Relaxed crystal structures

Ta4Si (P4/mcc), relaxed in r2SCAN:
{"group": "P4/mcc", "cell": {"a": 5.879, "c": 5.031}, "sites": [["Ta", "8m", 0.1819, 0.3578, 0], ["Si", "2a", 0, 0, 0.25]]}

Ta4Si (P42/m), relaxed in r2SCAN:
{"group": "P4_2/m", "cell": {"a": 11.461, "c": 5.15}, "sites": [["Ta", "2e", 0, 0, 0.25], ["Ta", "8k", 0.3989, 0.7987, 0.2486], ["Ta", "2d", 0.5, 0, 0], ["Ta", "4j", 0.2466, 0.0032, 0], ["Ta", "4j", 0.6531, 0.7971, 0], ["Ta", "4j", 0.051, 0.6007, 0], ["Ta", "4j", 0.4531, 0.3985, 0], ["Ta", "4j", 0.848, 0.1984, 0], ["Si", "4j", 0.0971, 0.1993, 0], ["Si", "4j", 0.3012, 0.5979, 0]]}

Ta4Si (P2/c), relaxed in r2SCAN:
{"group": "P2/c", "cell": {"a": 18.664, "b": 5.193, "c": 14.418, "beta": 100.62}, "sites": [["Ta", "4g", 0.0502, 0.5205, 0.1786], ["Ta", "4g", 0.0631, 0.9773, 0.3287], ["Ta", "4g", 0.2609, 0.2702, 0.0671], ["Ta", "4g", 0.1204, 0.2781, 0.0196], ["Ta", "4g", 0.1922, 0.7737, 0.1384], ["Ta", "4g", 0.1999, 0.7736, 0.9543], ["Ta", "4g", 0.3776, 0.7573, 0.0986], ["Ta", "4g", 0.0392, 0.7636, 0.9959], ["Ta", "4g", 0.1892, 0.2648, 0.2436], ["Ta", "4g", 0.2042, 0.2563, 0.8456], ["Ta", "4g", 0.4072, 0.2568, 0.1038], ["Ta", "4g", 0.3394, 0.4874, 0.4117], ["Ta", "4g", 0.4481, 0.5004, 0.3033], ["Ta", "4g", 0.4509, -0.0015, 0.4204], ["Ta", "4g", 0.3351, 0.0193, 0.2633], ["Ta", "2f", 0.5, 0.9942, 0.25], ["Ta", "2b", 0.5, 0.5, 0.5], ["Si", "4g", 0.0706, 0.0271, 0.1495], ["Si", "4g", 0.0916, 0.4704, 0.3572], ["Si", "4g", 0.3196, 0.9808, 0.4444], ["Si", "4g", 0.3081, 0.5212, 0.2257]]}

Ta4Si (Fmmm), relaxed in r2SCAN:
{"group": "Fmmm", "cell": {"a": 8.894, "b": 5.16, "c": 103.978}, "sites": [["Ta", "8g", 0.3332, 0, 0], ["Ta", "8i", 0, 0, 0.0124], ["Ta", "16j", 0.25, 0.25, 0.0263], ["Ta", "8i", 0, 0.5, 0.0263], ["Ta", "8i", 0, 0, 0.0403], ["Ta", "16n", 0.3332, 0, 0.0526], ["Ta", "8i", 0, 0, 0.0651], ["Ta", "16j", 0.25, 0.25, 0.0789], ["Ta", "8i", 0, 0.5, 0.0789], ["Ta", "8i", 0, 0, 0.0933], ["Ta", "16n", 0.336, 0, 0.1044], ["Ta", "8i", 0, 0, 0.1195], ["Ta", "8i", 0, 0.5, 0.1333], ["Ta", "16n", 0.3372, 0.5, 0.1466], ["Ta", "8i", 0, 0.5, 0.1604], ["Ta", "8i", 0, 0, 0.1743], ["Ta", "16n", 0.3376, 0, 0.188], ["Ta", "8i", 0, 0, 0.2016], ["Ta", "8i", 0, 0.5, 0.2156], ["Ta", "16n", 0.3375, 0.5, 0.2293], ["Ta", "8i", 0, 0.5, 0.243], ["Si", "16j", 0.25, 0.25, 0.1257], ["Si", "16j", 0.25, 0.25, 0.1673], ["Si", "16j", 0.25, 0.25, 0.2086], ["Si", "8f", 0.25, 0.25, 0.25]]}

Ta4Si (Pbcm), relaxed in r2SCAN:
{"group": "Pbcm", "cell": {"a": 43.962, "b": 6.237, "c": 4.951}, "sites": [["Ta", "4d", 0.0124, 0.586, 0.25], ["Ta", "4d", 0.0581, 0.9146, 0.25], ["Ta", "4d", 0.0825, 0.4136, 0.25], ["Ta", "4d", 0.1285, 0.0875, 0.25], ["Ta", "4d", 0.1529, 0.5843, 0.25], ["Ta", "4d", 0.1975, 0.9172, 0.25], ["Ta", "4d", 0.2244, 0.4036, 0.25], ["Ta", "4d", 0.2762, 0.1086, 0.25], ["Ta", "4d", 0.29, 0.6054, 0.25], ["Ta", "4d", 0.3386, 0.8826, 0.25], ["Ta", "4d", 0.3392, 0.3639, 0.25], ["Ta", "4d", 0.3924, 0.1237, 0.25], ["Ta", "4d", 0.3924, 0.6272, 0.25], ["Ta", "4d", 0.4461, 0.3767, 0.25], ["Ta", "4d", 0.4463, 0.8735, 0.25], ["Ta", "4d", 0.5, 0.1248, 0.25], ["Si", "4c", 0.0351, 0.25, 0], ["Si", "4c", 0.1055, 0.75, 0], ["Si", "4c", 0.1762, 0.25, 0], ["Si", "4c", 0.2441, 0.75, 0]]}

Ta4Si (C2), relaxed in r2SCAN:
{"group": "C2", "cell": {"a": 14.581, "b": 5.158, "c": 37.544, "beta": 102.99}, "sites": [["Ta", "4c", 0.0132, 0.2265, 0.0366], ["Ta", "4c", 0.0941, 0.7549, 0.0033], ["Ta", "4c", 0.0312, 0.7425, 0.0793], ["Ta", "4c", 0.2047, 0.2365, 0.0058], ["Ta", "4c", 0.2127, 0.9814, 0.0743], ["Ta", "4c", 0.4029, 0.9813, 0.123], ["Ta", "4c", 0.2654, 0.4982, 0.1306], ["Ta", "4c", 0.3502, 0.4975, 0.0667], ["Ta", "4c", 0.1285, 0.7278, 0.2339], ["Ta", "4c", 0.1023, 0.7266, 0.1607], ["Ta", "4c", 0.2098, 0.2546, 0.2006], ["Ta", "4c", 0.0215, 0.2555, 0.194], ["Ta", "4c", 0.1464, 0.2424, 0.2764], ["Ta", "4c", 0.0842, 0.2424, 0.1179], ["Ta", "4c", 0.32, 0.7375, 0.2031], ["Ta", "4c", 0.9105, 0.7374, 0.1914], ["Ta", "4c", 0.3277, 0.4807, 0.2714], ["Ta", "4c", 0.518, 0.48, 0.3205], ["Ta", "4c", 0.3823, 0.0001, 0.3283], ["Ta", "4c", 0.4647, -0.0007, 0.2635], ["Ta", "4c", 0.2372, 0.2415, 0.431], ["Ta", "4c", 0.2176, 0.2277, 0.3577], ["Ta", "4c", 0.3183, 0.7651, 0.3951], ["Ta", "4c", 0.1314, 0.7342, 0.3912], ["Ta", "4c", 0.262, 0.7327, 0.4791], ["Ta", "4c", 0.199, 0.7422, 0.315], ["Ta", "4c", 0.4292, 0.2413, 0.4018], ["Ta", "4c", 1.0258, 0.23, 0.3885], ["Ta", "4c", 0.411, 1.1992, 0.4765], ["Ta", "4c", 0.5926, 0.4732, 0.4584], ["Ta", "4c", 0.4319, 0.6972, 0.4655], ["Ta", "4c", 0.586, -0.0249, 0.4564], ["Si", "4c", 0.1676, 0.4746, 0.0638], ["Si", "4c", 0.448, 0.4747, 0.1335], ["Si", "4c", 0.247, 0.0055, 0.1458], ["Si", "4c", 0.3684, 0.005, 0.0514], ["Si", "4c", 0.2829, 0.9738, 0.2613], ["Si", "4c", 0.5632, 0.9704, 0.3298], ["Si", "4c", 0.3619, 0.5052, 0.3429], ["Si", "4c", 0.4837, 0.5058, 0.2487]]}

Ta4Si (Cmcm), relaxed in r2SCAN:
{"group": "Cmcm", "cell": {"a": 3.485, "b": 9.979, "c": 9.949}, "sites": [["Ta", "4a", 0, 0, 0], ["Ta", "8f", 0, 0.702, 0.0983], ["Ta", "4c", 0, 0.3888, 0.25], ["Si", "4c", 0, 0.0901, 0.25]]}

Ta4Si (P-1), relaxed in r2SCAN:
{"group": "P-1", "cell": {"a": 25.682, "b": 10.309, "c": 5.19, "alpha": 90.09, "beta": 89.6, "gamma": 90.05}, "sites": [["Ta", "2i", 0.041, 0.2687, 0.5206], ["Ta", "2i", 0.1551, 0.2344, 0.5144], ["Ta", "2i", 0.1052, 0.3979, 0.9699], ["Ta", "2i", 0.0903, 0.1046, 0.9738], ["Ta", "2i", 0.132, 0.8492, 0.7153], ["Ta", "2i", 0.065, 0.6502, 0.7162], ["Ta", "2i", 0.0589, 0.8373, 0.2186], ["Ta", "2i", 0.1378, 0.6639, 0.2166], ["Ta", "2i", 0.172, 0.9623, 0.229], ["Ta", "2i", 0.0243, 0.5368, 0.2353], ["Ta", "2i", 0.0143, 0.9361, 0.7354], ["Ta", "2i", 0.1831, 0.5623, 0.7299], ["Ta", "2i", 0.3262, 0.3356, 0.2577], ["Ta", "2i", 0.2593, 0.1505, 0.2625], ["Ta", "2i", 0.2541, 0.3409, 0.7656], ["Ta", "2i", 0.3291, 0.1717, 0.7585], ["Ta", "2i", 0.3815, 0.469, 0.7534], ["Ta", "2i", 0.2186, 0.0389, 0.7504], ["Ta", "2i", 0.2127, 0.4408, 0.2528], ["Ta", "2i", 0.3919, 0.0175, 0.2491], ["Ta", "2i", 0.4022, 0.5105, 0.2541], ["Ta", "2i", 0.4037, 0.9851, 0.7488], ["Ta", "2i", 0.2388, 0.7629, 0.47], ["Ta", "2i", 0.3484, 0.7442, 0.497], ["Ta", "2i", 0.3019, 0.8981, 0.0042], ["Ta", "2i", 0.2941, 0.6095, 0.0082], ["Ta", "2i", 0.3958, 0.7447, 0.997], ["Ta", "2i", 0.4381, 0.2513, 0.5091], ["Ta", "2i", 0.4525, 0.7488, 0.4964], ["Ta", "2i", 0.5008, 0.125, 0.0001], ["Ta", "2i", 0.4997, 0.3765, 0.0024], ["Ta", "1f", 0.5, 0, 0.5], ["Ta", "1h", 0.5, 0.5, 0.5], ["Si", "2i", 0.0174, 0.281, 0.0288], ["Si", "2i", 0.1778, 0.223, 0.0193], ["Si", "2i", 0.1103, 0.4562, 0.4637], ["Si", "2i", 0.0868, 0.0453, 0.468], ["Si", "2i", 0.2148, 0.7773, 0.9634], ["Si", "2i", 0.305, 0.9638, 0.5106], ["Si", "2i", 0.29, 0.54, 0.5131], ["Si", "2i", 0.4101, 0.2514, 0.0113]]}

Ta4Si (Fmmm), relaxed in r2SCAN:
{"group": "Fmmm", "cell": {"a": 9.007, "b": 5.132, "c": 29.562}, "sites": [["Ta", "8g", 0.3346, 0, 0], ["Ta", "8i", 0, 0, 0.0435], ["Ta", "16j", 0.25, 0.25, 0.0885], ["Ta", "8i", 0, 0, 0.1365], ["Ta", "16n", 0.3375, 0, 0.1747], ["Ta", "8i", 0, 0, 0.2268], ["Si", "8i", 0, 0.5, 0.0897], ["Si", "8f", 0.25, 0.25, 0.25]]}

Ta4Si (Cmmm), relaxed in r2SCAN:
{"group": "Cmmm", "cell": {"a": 5.15, "b": 19.208, "c": 5.154}, "sites": [["Ta", "8n", 0, 0.3679, 0.2474], ["Ta", "4h", 0.2497, 0, 0.5], ["Ta", "4i", 0, 0.0674, 0], ["Ta", "4i", 0, 0.2131, 0], ["Ta", "4f", 0.25, 0.25, 0.5], ["Si", "2b", 0.5, 0, 0], ["Si", "4j", 0, 0.1252, 0.5]]}

Ta4Si (P4/mbm), relaxed in r2SCAN:
{"group": "P4/mbm", "cell": {"a": 6.292, "c": 34.31}, "sites": [["Ta", "4g", 0.164, 0.664, 0], ["Ta", "8k", 0.3361, 0.8361, 0.0724], ["Ta", "8k", 0.1638, 0.6638, 0.1447], ["Ta", "8k", 0.3389, 0.8389, 0.2171], ["Ta", "8k", 0.184, 0.684, 0.289], ["Ta", "4e", 0, 0, 0.3424], ["Ta", "4f", 0, 0.5, 0.349], ["Ta", "8k", 0.2453, 0.7453, 0.3976], ["Ta", "4e", 0, 0, 0.4483], ["Ta", "4f", 0, 0.5, 0.4481], ["Ta", "4h", 0.2492, 0.7492, 0.5], ["Si", "4e", 0, 0, 0.0362], ["Si", "4e", 0, 0, 0.1088], ["Si", "4e", 0, 0, 0.1816], ["Si", "4e", 0, 0, 0.2557]]}

Ta4Si (Ccce), relaxed in r2SCAN:
{"group": "Ccce", "origin": 1, "cell": {"a": 5.121, "b": 9.081, "c": 14.761}, "sites": [["Ta", "8f", 0, 0.1621, 0], ["Ta", "8g", 0, 0, 0.1942], ["Ta", "8g", 0, 0, 0.4107], ["Ta", "8h", 0.25, 0.25, 0.1839], ["Si", "8h", 0.25, 0.25, 0.3583]]}

Ta4Si (P-1), relaxed in r2SCAN:
{"group": "P-1", "cell": {"a": 18.908, "b": 14.285, "c": 5.166, "alpha": 90.18, "beta": 96.16, "gamma": 88.41}, "sites": [["Ta", "2i", 0.0714, 0.7404, 0.3075], ["Ta", "2i", 0.9292, 0.7602, 0.2511], ["Ta", "2i", 0.9945, 0.6578, 0.7774], ["Ta", "2i", 0.0059, 0.8437, 0.7815], ["Ta", "2i", 0.1543, 0.7314, 0.8223], ["Ta", "2i", 0.8446, 0.769, 0.7024], ["Ta", "2i", 0.9903, 0.55, 0.2584], ["Ta", "2i", 0.0098, 0.9498, 0.2668], ["Ta", "2i", 0.1441, 0.9127, 0.5788], ["Ta", "2i", 0.2429, 0.0721, 0.614], ["Ta", "2i", 0.2567, 0.925, 0.0725], ["Ta", "2i", 0.1302, 0.0592, 0.0263], ["Ta", "2i", 0.1421, 0.4117, 0.5345], ["Ta", "2i", 0.2392, 0.5723, 0.5706], ["Ta", "2i", 0.2539, 0.4257, 0.1237], ["Ta", "2i", 0.1293, 0.559, 0.0751], ["Ta", "2i", 0.4658, 0.2411, 0.4985], ["Ta", "2i", 0.3178, 0.2399, 0.4102], ["Ta", "2i", 0.3833, 0.138, 0.9291], ["Ta", "2i", 0.3879, 0.3274, 0.9328], ["Ta", "2i", 0.23, 0.2526, 0.8528], ["Ta", "2i", 0.3721, 0.0344, 0.4015], ["Ta", "2i", 0.3897, 0.426, 0.4059], ["Ta", "2i", 0.464, 0.7222, 0.9546], ["Ta", "2i", 0.3174, 0.7417, 0.8409], ["Ta", "2i", 0.379, 0.6359, 0.3909], ["Ta", "2i", 0.3872, 0.8234, 0.356], ["Ta", "2i", 0.2294, 0.7535, 0.3244], ["Ta", "2i", 0.3706, 0.5348, 0.887], ["Ta", "2i", 0.4029, 0.921, 0.8484], ["Ta", "2i", 0.5049, 0.0542, 0.7259], ["Ta", "2i", 0.5013, 0.4552, 0.762], ["Si", "2i", 0.1256, 0.8779, 0.0785], ["Si", "2i", 0.2607, 0.1068, 0.1237], ["Si", "2i", 0.2827, 0.8994, 0.5775], ["Si", "2i", 0.1023, 0.0839, 0.5093], ["Si", "2i", 0.1241, 0.3772, 0.0205], ["Si", "2i", 0.2596, 0.6079, 0.0745], ["Si", "2i", 0.2801, 0.3991, 0.6395], ["Si", "2i", 0.101, 0.5834, 0.571]]}

Ta4Si (C2/m), relaxed in r2SCAN:
{"group": "C2/m", "cell": {"a": 5.102, "b": 14.842, "c": 5.092, "beta": 117.05}, "sites": [["Ta", "4i", 0.1783, 0, 0.321], ["Ta", "4g", 0, 0.195, 0], ["Ta", "4g", 0, 0.4102, 0], ["Ta", "4h", 0, 0.3139, 0.5], ["Si", "4h", 0, 0.1389, 0.5]]}

Ta4Si (P21/m), relaxed in r2SCAN:
{"group": "P2_1/m", "cell": {"a": 6.919, "b": 3.427, "c": 28.869, "beta": 95.67}, "sites": [["Ta", "2e", 0.0125, 0.25, 0.4049], ["Ta", "2e", 0.043, 0.25, 0.2368], ["Ta", "2e", 0.1004, 0.25, 0.6834], ["Ta", "2e", 0.2601, 0.25, 0.7954], ["Ta", "2e", 0.2615, 0.25, 0.0787], ["Ta", "2e", 0.2687, 0.25, 0.5668], ["Ta", "2e", 0.4227, 0.25, 0.1896], ["Ta", "2e", 0.4297, 0.25, 0.9605], ["Ta", "2e", 0.44, 0.25, 0.4624], ["Ta", "2e", 0.5924, 0.25, 0.3541], ["Ta", "2e", 0.6175, 0.25, 0.7248], ["Ta", "2e", 0.6863, 0.25, 0.6137], ["Ta", "2e", 0.7776, 0.25, 0.1184], ["Ta", "2e", 0.8476, 0.25, 0.0075], ["Ta", "2e", 0.8594, 0.25, 0.5136], ["Ta", "2e", 0.8813, 0.25, 0.8423], ["Si", "2e", 0.0354, 0.25, 0.9296], ["Si", "2e", 0.195, 0.25, 0.324], ["Si", "2e", 0.5123, 0.25, 0.8732], ["Si", "2e", 0.6749, 0.25, 0.2675]]}
